Relaxed structures from a DFT study of Si2Cl6 adsorbed on AlN(0001), with NH2 on three in four of the top Al atoms and NH3 on the rest

They can include metastable forms and reference structures, such as a clean host or a free molecule. Learned potentials proposed many of the starting structures, and made any amorphous part.

A slab (Al48Cl6H36N60Si2), relaxed in r2SCAN+rVV10 with the first 57 atoms held:
152
Lattice="10.7517 0 0 -5.3759 9.3113 0 0 0 33" pbc="T T F"
H 1.787 0.009 5
H -0.886 1.552 5
H 1.786 3.095 5
H 7.163 3.113 5
H 4.49 4.656 5
H 1.787 6.216 5
H 7.163 6.199 5
H -0.885 7.759 5
H 1.787 9.303 5
N 7.169 0.002 6.022
N 4.48 1.552 6.023
N 9.854 1.552 6.022
N 1.793 3.106 6.022
N 7.169 3.103 6.022
N -0.896 4.656 6.023
N 4.478 4.656 6.022
N -3.583 6.209 6.023
N 1.793 6.206 6.022
N -0.897 7.76 6.023
N 4.48 7.759 6.023
N -3.583 9.31 6.023
Al 3.621 0.063 6.587
Al 0.896 1.552 6.617
Al 6.199 1.552 6.587
Al 3.62 3.041 6.587
Al -1.755 3.167 6.587
Al 0.823 4.656 6.587
Al 6.272 4.656 6.617
Al -1.755 6.144 6.587
Al 3.62 6.271 6.587
Al 0.896 7.76 6.617
Al 6.199 7.759 6.587
Al 3.621 9.248 6.587
N 3.584 0 8.482
N 8.96 0 8.482
N 0.896 1.552 8.482
N 6.272 1.552 8.482
N -1.792 3.104 8.482
N 3.584 3.104 8.482
N 0.896 4.656 8.482
N 6.272 4.656 8.482
N -1.792 6.207 8.482
N 3.584 6.207 8.482
N -4.48 7.759 8.482
N 0.896 7.759 8.482
Al 1.792 0 9.07
Al 7.168 0 9.07
Al -0.896 1.552 9.07
Al 4.48 1.552 9.07
Al 1.792 3.104 9.07
Al 7.168 3.104 9.07
Al -0.896 4.656 9.07
Al 4.48 4.656 9.07
Al -3.584 6.207 9.07
Al 1.792 6.207 9.07
Al -0.896 7.759 9.07
Al 4.48 7.759 9.07
N 1.79 0.007 10.946
N 7.162 6.203 10.946
N -0.89 7.757 10.945
N -0.892 1.549 10.951
N 4.48 1.554 10.958
N 1.786 3.103 10.951
N 7.169 3.109 10.952
N -0.895 4.655 10.957
N 4.483 4.652 10.951
N 1.794 6.213 10.951
N 4.478 7.759 10.958
N 1.788 9.31 10.951
Al 8.954 0.003 11.567
Al 0.895 1.554 11.583
Al 6.278 1.556 11.566
Al 3.576 3.107 11.566
Al 8.961 3.097 11.567
Al 0.902 4.662 11.566
Al 6.271 4.654 11.582
Al -1.798 6.212 11.553
Al 3.586 6.199 11.567
Al -4.474 7.763 11.553
Al 0.897 7.76 11.581
Al -1.793 9.304 11.553
N 6.275 1.564 13.45
N -1.804 6.212 13.428
N -4.471 7.769 13.428
N -1.79 9.298 13.427
N 0.895 1.554 13.461
N -1.781 3.096 13.451
N 3.564 3.099 13.451
N 0.901 4.677 13.45
N 6.27 4.655 13.461
N 3.598 6.193 13.453
N 0.896 7.76 13.458
N 3.573 9.308 13.452
Al 4.474 1.544 13.968
Al -0.899 4.665 13.971
Al 4.489 7.758 13.972
Al 1.801 0.005 14.064
Al 7.154 0.004 14.086
Al 9.858 1.538 14.092
Al 1.767 3.113 14.082
Al 7.18 3.113 14.086
Al 4.487 4.63 14.085
Al 1.808 6.227 14.081
Al 7.16 6.214 14.062
Al -0.897 7.75 14.064
N 1.873 0.096 15.927
N 7.004 0.061 15.93
N 9.889 1.383 15.937
N 4.42 1.467 15.897
N 1.576 3.163 15.922
N 7.294 3.223 15.927
N 4.528 4.433 15.931
N -0.941 4.752 15.904
N 7.04 6.234 15.923
N 1.95 6.368 15.923
N -0.851 7.64 15.926
N 4.581 7.75 15.905
H 1.02 0.557 16.241
H 5.207 0.887 16.213
H 3.518 1.025 16.174
H -1.84 4.362 16.214
H 7.058 5.263 16.234
H -0.871 5.756 16.177
H 5.418 7.191 16.178
H -0.023 8.144 16.241
H 4.687 8.723 16.216
H 4.513 2.417 16.268
H -0.166 4.194 16.274
H 3.711 7.352 16.272
H 7.178 0.935 16.404
H 9.052 1.111 16.431
H 7.949 2.649 16.436
H 1.78 4.021 16.414
H 3.657 4.191 16.384
H 2.588 5.737 16.387
H -2.919 6.653 16.395
H -1.614 8.109 16.4
H -3.527 8.508 16.394
H -0.351 2.078 16.466
H 1.875 2.384 16.493
H 6.436 3.324 16.453
H 5.023 5.097 16.513
H 1.126 6.481 16.498
H 1.987 8.596 16.47
Cl 2.603 1.717 19.084
Cl 6.316 1.664 19.072
Cl 2.636 5.037 19.125
Cl 6.39 4.987 19.133
Si 5.67 3.328 20.056
Si 3.313 3.354 20.059
Cl 6.355 3.272 21.97
Cl 2.623 3.352 21.972

A slab (Al48Cl6H36N60Si2), relaxed in r2SCAN+rVV10 with the first 57 atoms held:
152
Lattice="10.7517 0 0 -5.3759 9.3113 0 0 0 33" pbc="T T F"
H 1.787 0.009 5
H -0.886 1.552 5
H 1.786 3.095 5
H 7.163 3.113 5
H 4.49 4.656 5
H 1.787 6.216 5
H 7.163 6.199 5
H -0.885 7.759 5
H 1.787 9.303 5
N 7.169 0.002 6.022
N 4.48 1.552 6.023
N 9.854 1.552 6.022
N 1.793 3.106 6.022
N 7.169 3.103 6.022
N -0.896 4.656 6.023
N 4.478 4.656 6.022
N -3.583 6.209 6.023
N 1.793 6.206 6.022
N -0.897 7.76 6.023
N 4.48 7.759 6.023
N -3.583 9.31 6.023
Al 3.621 0.063 6.587
Al 0.896 1.552 6.617
Al 6.199 1.552 6.587
Al 3.62 3.041 6.587
Al -1.755 3.167 6.587
Al 0.823 4.656 6.587
Al 6.272 4.656 6.617
Al -1.755 6.144 6.587
Al 3.62 6.271 6.587
Al 0.896 7.76 6.617
Al 6.199 7.759 6.587
Al 3.621 9.248 6.587
N 3.584 0 8.482
N 8.96 0 8.482
N 0.896 1.552 8.482
N 6.272 1.552 8.482
N -1.792 3.104 8.482
N 3.584 3.104 8.482
N 0.896 4.656 8.482
N 6.272 4.656 8.482
N -1.792 6.207 8.482
N 3.584 6.207 8.482
N -4.48 7.759 8.482
N 0.896 7.759 8.482
Al 1.792 0 9.07
Al 7.168 0 9.07
Al -0.896 1.552 9.07
Al 4.48 1.552 9.07
Al 1.792 3.104 9.07
Al 7.168 3.104 9.07
Al -0.896 4.656 9.07
Al 4.48 4.656 9.07
Al -3.584 6.207 9.07
Al 1.792 6.207 9.07
Al -0.896 7.759 9.07
Al 4.48 7.759 9.07
N 1.791 0.008 10.946
N 7.162 6.203 10.946
N -0.889 7.757 10.945
N -0.893 1.549 10.951
N 4.48 1.554 10.958
N 1.787 3.104 10.951
N 7.168 3.109 10.951
N -0.895 4.655 10.958
N 4.483 4.652 10.951
N 1.794 6.213 10.951
N 4.477 7.759 10.957
N 1.787 9.31 10.952
Al 8.954 0.004 11.566
Al 0.895 1.555 11.581
Al 6.277 1.557 11.566
Al 3.576 3.107 11.568
Al 8.959 3.097 11.566
Al 0.903 4.662 11.566
Al 6.27 4.654 11.583
Al -1.798 6.212 11.553
Al 3.585 6.199 11.568
Al -4.474 7.763 11.551
Al 0.897 7.759 11.582
Al -1.792 9.304 11.554
N 6.273 1.565 13.45
N -1.805 6.213 13.428
N -4.472 7.769 13.425
N -1.789 9.297 13.43
N 3.573 9.309 13.45
N 0.895 1.556 13.459
N -1.785 3.095 13.45
N 3.564 3.099 13.453
N 0.902 4.676 13.452
N 6.27 4.655 13.461
N 3.597 6.194 13.453
N 0.897 7.759 13.461
Al 4.474 1.544 13.972
Al -0.9 4.664 13.965
Al 4.489 7.76 13.97
Al 1.799 0.006 14.058
Al 7.154 0.007 14.083
Al 9.858 1.54 14.089
Al 1.768 3.111 14.085
Al 7.178 3.113 14.089
Al 4.485 4.632 14.087
Al 1.809 6.226 14.086
Al 7.158 6.216 14.06
Al -0.897 7.748 14.068
N 1.868 0.103 15.917
N 7.005 0.055 15.923
N 9.886 1.386 15.934
N 4.416 1.465 15.905
N 1.579 3.167 15.926
N 7.289 3.218 15.934
N 4.53 4.44 15.931
N -0.946 4.745 15.892
N 7.029 6.232 15.919
N 1.948 6.364 15.93
N -0.853 7.632 15.934
N 4.578 7.754 15.902
H 1.016 0.566 16.232
H 5.203 0.883 16.22
H 3.511 1.023 16.176
H -1.845 4.356 16.203
H 7.057 5.261 16.229
H -0.877 5.747 16.171
H 5.412 7.19 16.175
H -0.03 8.146 16.247
H 4.688 8.727 16.213
H 4.509 2.415 16.276
H -0.174 4.188 16.268
H 3.707 7.361 16.269
H 7.168 0.914 16.425
H 9.047 1.105 16.42
H 7.947 2.642 16.436
H 1.774 4.042 16.393
H 3.669 4.188 16.396
H 2.595 5.75 16.405
H -2.951 6.664 16.412
H -1.622 8.101 16.4
H -3.529 8.518 16.39
H -0.364 2.083 16.469
H 1.884 2.402 16.513
H 6.429 3.316 16.46
H 5.038 5.096 16.508
H 1.127 6.484 16.508
H 1.967 8.572 16.451
Cl -2.635 5.072 19.039
Cl 0.677 4.87 19.099
Cl -2.384 8.841 19.107
Cl 0.924 8.61 19.217
Si -0.959 5.654 20.031
Si -0.812 8.005 20.087
Cl -1.027 4.934 21.932
Cl -0.832 8.633 22.022

A slab (Al48Cl6H36N60Si2), relaxed in r2SCAN+rVV10 with the first 57 atoms held:
152
Lattice="10.7517 0 0 -5.3759 9.3113 0 0 0 33" pbc="T T F"
H 1.787 0.009 5
H -0.886 1.552 5
H 1.786 3.095 5
H 7.163 3.113 5
H 4.49 4.656 5
H 1.787 6.216 5
H 7.163 6.199 5
H -0.885 7.759 5
H 1.787 9.303 5
N 7.169 0.002 6.022
N 4.48 1.552 6.023
N 9.854 1.552 6.022
N 1.793 3.106 6.022
N 7.169 3.103 6.022
N -0.896 4.656 6.023
N 4.478 4.656 6.022
N -3.583 6.209 6.023
N 1.793 6.206 6.022
N -0.897 7.76 6.023
N 4.48 7.759 6.023
N -3.583 9.31 6.023
Al 3.621 0.063 6.587
Al 0.896 1.552 6.617
Al 6.199 1.552 6.587
Al 3.62 3.041 6.587
Al -1.755 3.167 6.587
Al 0.823 4.656 6.587
Al 6.272 4.656 6.617
Al -1.755 6.144 6.587
Al 3.62 6.271 6.587
Al 0.896 7.76 6.617
Al 6.199 7.759 6.587
Al 3.621 9.248 6.587
N 3.584 0 8.482
N 8.96 0 8.482
N 0.896 1.552 8.482
N 6.272 1.552 8.482
N -1.792 3.104 8.482
N 3.584 3.104 8.482
N 0.896 4.656 8.482
N 6.272 4.656 8.482
N -1.792 6.207 8.482
N 3.584 6.207 8.482
N -4.48 7.759 8.482
N 0.896 7.759 8.482
Al 1.792 0 9.07
Al 7.168 0 9.07
Al -0.896 1.552 9.07
Al 4.48 1.552 9.07
Al 1.792 3.104 9.07
Al 7.168 3.104 9.07
Al -0.896 4.656 9.07
Al 4.48 4.656 9.07
Al -3.584 6.207 9.07
Al 1.792 6.207 9.07
Al -0.896 7.759 9.07
Al 4.48 7.759 9.07
N 1.79 0.008 10.946
N 7.161 6.203 10.946
N -0.89 7.757 10.945
N -0.894 1.549 10.951
N 4.479 1.554 10.958
N 1.786 3.103 10.951
N 7.168 3.108 10.951
N -0.895 4.654 10.958
N 4.482 4.651 10.951
N 1.793 6.213 10.952
N 4.477 7.759 10.957
N 1.787 9.31 10.952
Al 8.953 0.003 11.567
Al 0.894 1.555 11.581
Al 6.276 1.556 11.567
Al 3.575 3.107 11.568
Al 8.959 3.097 11.566
Al 0.902 4.662 11.567
Al 6.269 4.654 11.582
Al -1.799 6.212 11.552
Al 3.585 6.199 11.567
Al -4.475 7.763 11.552
Al 0.896 7.759 11.583
Al -1.793 9.304 11.553
N -1.806 6.213 13.426
N -4.473 7.77 13.425
N -1.79 9.298 13.429
N 0.892 1.556 13.459
N 6.272 1.564 13.451
N -1.786 3.095 13.451
N 3.562 3.099 13.454
N 0.9 4.676 13.452
N 6.268 4.654 13.461
N 3.597 6.193 13.453
N 0.894 7.759 13.462
N 3.57 9.308 13.452
Al 4.472 1.544 13.972
Al -0.902 4.665 13.967
Al 4.488 7.759 13.972
Al 1.798 0.007 14.058
Al 7.152 0.005 14.088
Al 9.856 1.539 14.09
Al 1.765 3.111 14.085
Al 7.177 3.113 14.088
Al 4.484 4.631 14.088
Al 1.809 6.226 14.084
Al 7.157 6.215 14.058
Al -0.9 7.748 14.067
N 1.871 0.107 15.917
N 6.999 0.058 15.932
N 9.884 1.384 15.935
N 4.416 1.467 15.904
N 1.573 3.169 15.928
N 7.292 3.216 15.933
N 4.532 4.439 15.932
N -0.948 4.745 15.895
N 7.027 6.231 15.915
N 1.947 6.369 15.925
N -0.859 7.632 15.932
N 4.579 7.75 15.904
H 1.017 0.567 16.232
H 5.203 0.884 16.217
H 3.511 1.025 16.175
H -1.847 4.356 16.206
H 7.055 5.264 16.234
H -0.879 5.747 16.174
H 5.414 7.186 16.176
H -0.033 8.139 16.248
H 4.691 8.723 16.218
H 4.51 2.418 16.272
H -0.175 4.189 16.27
H 3.708 7.358 16.272
H 7.173 0.923 16.421
H 9.05 1.095 16.422
H 7.955 2.636 16.426
H 1.781 4.043 16.389
H 3.671 4.194 16.401
H 2.586 5.755 16.411
H -2.953 6.669 16.404
H -1.622 8.1 16.407
H -3.526 8.521 16.385
H -0.364 2.079 16.472
H 1.888 2.404 16.509
H 6.435 3.31 16.463
H 5.046 5.093 16.507
H 1.123 6.495 16.497
H 1.972 8.582 16.464
Cl 7.829 4.799 19.08
Cl 0.803 4.942 19.056
Cl -3.04 8.124 19.11
Cl 0.718 8.264 19.186
Si -2.299 6.478 20.046
Si 0.055 6.553 20.061
Cl -2.992 6.438 21.959
Cl 0.727 6.484 21.98

A slab (Al48Cl6H36N60Si2), relaxed in r2SCAN+rVV10 with the first 57 atoms held:
152
Lattice="10.7517 0 0 -5.3759 9.3113 0 0 0 33" pbc="T T F"
H 1.787 0.009 5
H -0.886 1.552 5
H 1.786 3.095 5
H 7.163 3.113 5
H 4.49 4.656 5
H 1.787 6.216 5
H 7.163 6.199 5
H -0.885 7.759 5
H 1.787 9.303 5
N 7.169 0.002 6.022
N 4.48 1.552 6.023
N 9.854 1.552 6.022
N 1.793 3.106 6.022
N 7.169 3.103 6.022
N -0.896 4.656 6.023
N 4.478 4.656 6.022
N -3.583 6.209 6.023
N 1.793 6.206 6.022
N -0.897 7.76 6.023
N 4.48 7.759 6.023
N -3.583 9.31 6.023
Al 3.621 0.063 6.587
Al 0.896 1.552 6.617
Al 6.199 1.552 6.587
Al 3.62 3.041 6.587
Al -1.755 3.167 6.587
Al 0.823 4.656 6.587
Al 6.272 4.656 6.617
Al -1.755 6.144 6.587
Al 3.62 6.271 6.587
Al 0.896 7.76 6.617
Al 6.199 7.759 6.587
Al 3.621 9.248 6.587
N 3.584 0 8.482
N 8.96 0 8.482
N 0.896 1.552 8.482
N 6.272 1.552 8.482
N -1.792 3.104 8.482
N 3.584 3.104 8.482
N 0.896 4.656 8.482
N 6.272 4.656 8.482
N -1.792 6.207 8.482
N 3.584 6.207 8.482
N -4.48 7.759 8.482
N 0.896 7.759 8.482
Al 1.792 0 9.07
Al 7.168 0 9.07
Al -0.896 1.552 9.07
Al 4.48 1.552 9.07
Al 1.792 3.104 9.07
Al 7.168 3.104 9.07
Al -0.896 4.656 9.07
Al 4.48 4.656 9.07
Al -3.584 6.207 9.07
Al 1.792 6.207 9.07
Al -0.896 7.759 9.07
Al 4.48 7.759 9.07
N 1.791 0.007 10.945
N 7.162 6.203 10.946
N -0.889 7.757 10.946
N -0.892 1.549 10.952
N 4.48 1.554 10.958
N 1.786 3.103 10.951
N 7.169 3.108 10.951
N -0.894 4.654 10.957
N 4.483 4.652 10.951
N 1.794 6.212 10.951
N 4.479 7.759 10.958
N 1.788 9.309 10.951
Al 8.953 0.002 11.566
Al 0.896 1.554 11.582
Al 6.279 1.556 11.566
Al 3.575 3.107 11.566
Al 8.96 3.097 11.566
Al 0.903 4.661 11.567
Al 6.271 4.654 11.582
Al -1.798 6.211 11.552
Al 3.585 6.199 11.567
Al -4.473 7.763 11.555
Al 0.898 7.759 11.582
Al -1.793 9.304 11.553
N 6.276 1.563 13.45
N -1.784 3.096 13.45
N -1.805 6.21 13.426
N -4.469 7.77 13.431
N -1.79 9.298 13.428
N 3.571 9.306 13.45
N 0.896 1.554 13.461
N 3.564 3.1 13.451
N 0.901 4.675 13.453
N 6.27 4.654 13.46
N 3.598 6.194 13.453
N 0.898 7.759 13.461
Al 4.475 1.545 13.965
Al -0.9 4.664 13.97
Al 4.489 7.759 13.972
Al 1.803 0.007 14.068
Al 7.155 0.005 14.09
Al 9.856 1.538 14.083
Al 1.768 3.111 14.086
Al 7.178 3.113 14.089
Al 4.486 4.632 14.084
Al 1.81 6.225 14.086
Al 7.16 6.212 14.061
Al -0.898 7.747 14.06
N 7.008 0.048 15.935
N 1.881 0.103 15.934
N 9.891 1.385 15.923
N 4.431 1.466 15.892
N 1.579 3.161 15.928
N 7.298 3.213 15.934
N 4.532 4.44 15.925
N -0.941 4.743 15.902
N 7.04 6.223 15.922
N 1.953 6.359 15.93
N -0.848 7.629 15.92
N 4.585 7.748 15.904
H 1.021 0.555 16.247
H 5.218 0.883 16.203
H 3.53 1.027 16.174
H -1.839 4.352 16.213
H 7.065 5.253 16.234
H -0.87 5.747 16.176
H 5.42 7.186 16.176
H -0.023 8.139 16.232
H 4.696 8.72 16.218
H 4.527 2.414 16.265
H -0.165 4.184 16.269
H 3.716 7.354 16.275
H 7.184 0.905 16.437
H 9.07 1.097 16.433
H -0.336 2.071 16.449
H 7.962 2.627 16.417
H 1.786 4.027 16.407
H 3.676 4.172 16.391
H 2.601 5.739 16.396
H -2.925 6.651 16.396
H -1.611 8.084 16.407
H -3.514 8.514 16.398
H 1.885 2.389 16.506
H 6.445 3.299 16.471
H 5.042 5.087 16.513
H 1.129 6.47 16.507
H 1.976 8.564 16.459
Cl 3.534 2.844 19.081
Cl -4.021 7.655 19.069
Cl -0.525 9.107 19.051
Cl 0.079 1.406 19.255
Si 3.571 1.037 20.027
Si 1.407 0.105 20.083
Cl 4.238 1.319 21.928
Cl -4.501 9.078 22.018

A slab (Al48Cl6H36N60Si2), relaxed in r2SCAN+rVV10 with the first 57 atoms held:
152
Lattice="10.7517 0 0 -5.3759 9.3113 0 0 0 33" pbc="T T F"
H 1.787 0.009 5
H -0.886 1.552 5
H 1.786 3.095 5
H 7.163 3.113 5
H 4.49 4.656 5
H 1.787 6.216 5
H 7.163 6.199 5
H -0.885 7.759 5
H 1.787 9.303 5
N 7.169 0.002 6.022
N 4.48 1.552 6.023
N 9.854 1.552 6.022
N 1.793 3.106 6.022
N 7.169 3.103 6.022
N -0.896 4.656 6.023
N 4.478 4.656 6.022
N -3.583 6.209 6.023
N 1.793 6.206 6.022
N -0.897 7.76 6.023
N 4.48 7.759 6.023
N -3.583 9.31 6.023
Al 3.621 0.063 6.587
Al 0.896 1.552 6.617
Al 6.199 1.552 6.587
Al 3.62 3.041 6.587
Al -1.755 3.167 6.587
Al 0.823 4.656 6.587
Al 6.272 4.656 6.617
Al -1.755 6.144 6.587
Al 3.62 6.271 6.587
Al 0.896 7.76 6.617
Al 6.199 7.759 6.587
Al 3.621 9.248 6.587
N 3.584 0 8.482
N 8.96 0 8.482
N 0.896 1.552 8.482
N 6.272 1.552 8.482
N -1.792 3.104 8.482
N 3.584 3.104 8.482
N 0.896 4.656 8.482
N 6.272 4.656 8.482
N -1.792 6.207 8.482
N 3.584 6.207 8.482
N -4.48 7.759 8.482
N 0.896 7.759 8.482
Al 1.792 0 9.07
Al 7.168 0 9.07
Al -0.896 1.552 9.07
Al 4.48 1.552 9.07
Al 1.792 3.104 9.07
Al 7.168 3.104 9.07
Al -0.896 4.656 9.07
Al 4.48 4.656 9.07
Al -3.584 6.207 9.07
Al 1.792 6.207 9.07
Al -0.896 7.759 9.07
Al 4.48 7.759 9.07
N 1.789 0.005 10.946
N 4.485 4.653 10.949
N 7.164 6.204 10.945
N -0.89 7.759 10.946
N -0.894 1.549 10.953
N 4.482 1.554 10.957
N 1.787 3.102 10.956
N 7.17 3.108 10.951
N -0.895 4.655 10.957
N 1.791 6.212 10.951
N 4.477 7.759 10.956
N 1.789 9.309 10.951
Al 8.953 0 11.571
Al 0.891 1.547 11.576
Al 6.281 1.556 11.569
Al 3.584 3.108 11.556
Al 8.96 3.099 11.572
Al 0.898 4.664 11.561
Al 6.275 4.654 11.582
Al -1.797 6.213 11.555
Al 3.584 6.2 11.567
Al -4.477 7.759 11.557
Al 0.897 7.761 11.584
Al -1.794 9.306 11.554
N 3.571 3.102 13.445
N -1.798 6.215 13.428
N 3.59 6.191 13.445
N -4.475 7.764 13.432
N -1.796 9.308 13.428
N 0.895 1.552 13.462
N 6.277 1.564 13.452
N -1.779 3.101 13.455
N 0.902 4.664 13.455
N 6.276 4.654 13.456
N 0.896 7.76 13.461
N 3.573 9.305 13.456
Al 4.479 1.545 13.974
Al 1.784 3.104 13.995
Al -0.901 4.669 13.987
Al 4.484 7.752 13.988
Al 7.154 0.004 14.096
Al 9.852 1.537 14.094
Al 7.18 3.115 14.099
Al 4.494 4.642 14.087
Al 1.807 6.226 14.096
Al 7.164 6.211 14.067
Al -0.898 7.759 14.065
Al -3.578 9.305 14.076
N 6.999 0.053 15.938
N 9.853 1.373 15.922
N 4.433 1.501 15.901
N 7.316 3.205 15.937
N 4.581 4.461 15.913
N -0.938 4.813 15.917
N 7.063 6.215 15.924
N 1.894 6.373 15.935
N -0.905 7.687 15.925
N 4.514 7.676 15.919
N -3.538 9.295 15.944
H -0.938 5.835 16.149
H 1.035 0.535 16.245
H 5.224 0.93 16.22
H 3.548 1.07 16.203
Cl 1.744 3.093 16.226
H -1.812 4.384 16.247
H 7.102 5.246 16.237
H 5.341 7.118 16.204
H 3.632 7.235 16.232
H 4.513 2.464 16.255
H -1.7 8.167 16.334
H -0.096 8.204 16.267
H -3.733 8.363 16.299
H 4.603 8.624 16.294
H 7.167 0.925 16.419
H 9.027 1.002 16.367
H 8.011 2.643 16.407
H -0.147 4.372 16.381
H 5.193 5.087 16.421
H 2.199 5.552 16.44
H -2.923 6.659 16.416
H 1.04 6.666 16.394
H 6.482 3.293 16.503
H 3.733 4.371 16.452
H 1.966 8.59 16.492
H -0.422 1.988 16.565
H 2.428 0.515 17.832
N 2.665 0.686 18.812
H 3.545 0.289 19.098
Cl 0.403 4.864 19.118
Cl 3.687 4.417 19.276
Cl -0.295 1.166 19.366
Si 1.666 1.485 19.892
Si 1.894 3.83 20.08
Cl 2.051 0.778 21.773
Cl 1.858 4.423 22.03

A slab (Al48Cl6H36N60Si2), relaxed in r2SCAN+rVV10 with the first 57 atoms held:
152
Lattice="10.7517 0 0 -5.3759 9.3113 0 0 0 33" pbc="T T F"
H 1.787 0.009 5
H -0.886 1.552 5
H 1.786 3.095 5
H 7.163 3.113 5
H 4.49 4.656 5
H 1.787 6.216 5
H 7.163 6.199 5
H -0.885 7.759 5
H 1.787 9.303 5
N 7.169 0.002 6.022
N 4.48 1.552 6.023
N 9.854 1.552 6.022
N 1.793 3.106 6.022
N 7.169 3.103 6.022
N -0.896 4.656 6.023
N 4.478 4.656 6.022
N -3.583 6.209 6.023
N 1.793 6.206 6.022
N -0.897 7.76 6.023
N 4.48 7.759 6.023
N -3.583 9.31 6.023
Al 3.621 0.063 6.587
Al 0.896 1.552 6.617
Al 6.199 1.552 6.587
Al 3.62 3.041 6.587
Al -1.755 3.167 6.587
Al 0.823 4.656 6.587
Al 6.272 4.656 6.617
Al -1.755 6.144 6.587
Al 3.62 6.271 6.587
Al 0.896 7.76 6.617
Al 6.199 7.759 6.587
Al 3.621 9.248 6.587
N 3.584 0 8.482
N 8.96 0 8.482
N 0.896 1.552 8.482
N 6.272 1.552 8.482
N -1.792 3.104 8.482
N 3.584 3.104 8.482
N 0.896 4.656 8.482
N 6.272 4.656 8.482
N -1.792 6.207 8.482
N 3.584 6.207 8.482
N -4.48 7.759 8.482
N 0.896 7.759 8.482
Al 1.792 0 9.07
Al 7.168 0 9.07
Al -0.896 1.552 9.07
Al 4.48 1.552 9.07
Al 1.792 3.104 9.07
Al 7.168 3.104 9.07
Al -0.896 4.656 9.07
Al 4.48 4.656 9.07
Al -3.584 6.207 9.07
Al 1.792 6.207 9.07
Al -0.896 7.759 9.07
Al 4.48 7.759 9.07
N 1.789 0.005 10.945
N 4.486 4.653 10.949
N 7.164 6.203 10.946
N -0.89 7.76 10.946
N -0.895 1.549 10.953
N 4.482 1.554 10.957
N 1.787 3.102 10.956
N 7.17 3.108 10.951
N -0.895 4.655 10.957
N 1.791 6.212 10.951
N 4.477 7.758 10.956
N 1.788 9.31 10.951
Al 8.953 0 11.57
Al 0.891 1.547 11.574
Al 6.281 1.556 11.569
Al 3.585 3.109 11.557
Al 8.96 3.099 11.572
Al 0.898 4.664 11.56
Al 6.274 4.654 11.585
Al -1.797 6.213 11.555
Al 3.584 6.199 11.567
Al -4.477 7.759 11.556
Al 0.897 7.762 11.584
Al -1.794 9.307 11.554
N 3.572 3.104 13.446
N -1.798 6.216 13.428
N 3.59 6.191 13.445
N -4.476 7.763 13.431
N -1.796 9.309 13.428
N 0.895 1.552 13.46
N 6.278 1.565 13.453
N -1.779 3.101 13.456
N 0.902 4.664 13.453
N 6.274 4.654 13.46
N 0.897 7.761 13.46
N 3.572 9.305 13.453
Al 4.48 1.545 13.974
Al 1.783 3.104 13.993
Al -0.901 4.67 13.987
Al 4.483 7.752 13.984
Al 7.155 0.004 14.097
Al 9.852 1.536 14.092
Al 7.181 3.115 14.102
Al 4.492 4.643 14.095
Al 1.806 6.227 14.093
Al 7.163 6.211 14.068
Al -0.898 7.76 14.064
Al -3.579 9.306 14.075
N 7.004 0.052 15.939
N 9.859 1.368 15.919
N 4.44 1.515 15.897
N 7.318 3.207 15.94
N 4.576 4.47 15.925
N -0.936 4.819 15.918
N 7.065 6.218 15.925
N 1.887 6.371 15.934
N -0.911 7.695 15.926
N 4.505 7.677 15.914
N -3.547 9.282 15.943
H -0.939 5.842 16.148
H 1.033 0.531 16.247
H 5.226 0.945 16.231
H 3.56 1.092 16.217
H 4.522 2.48 16.247
Cl 1.741 3.091 16.221
H -1.808 4.387 16.248
H 7.105 5.249 16.239
H 5.328 7.119 16.205
H 3.621 7.235 16.222
H -1.711 8.19 16.311
H -0.106 8.219 16.266
H -3.763 8.348 16.278
H 4.591 8.625 16.288
H 7.163 0.923 16.424
H 9.024 1.011 16.362
H 8.009 2.646 16.416
H -0.143 4.376 16.377
H 5.195 5.09 16.429
H 2.165 5.537 16.434
H -2.916 6.662 16.41
H 1.033 6.683 16.381
H -0.439 2.013 16.548
H 6.486 3.299 16.508
H 3.73 4.38 16.469
H 1.969 8.591 16.497
H 2.539 0.359 17.785
N 2.933 0.46 18.726
Cl -0.783 3.239 19.035
H -1.874 8.986 19.002
Cl 4.613 9.248 19.235
Cl 3.008 3.489 19.554
Si 2.388 1.553 19.874
Si 0.04 1.647 20.039
Cl 3.107 0.947 21.688
Cl -0.557 1.785 21.98
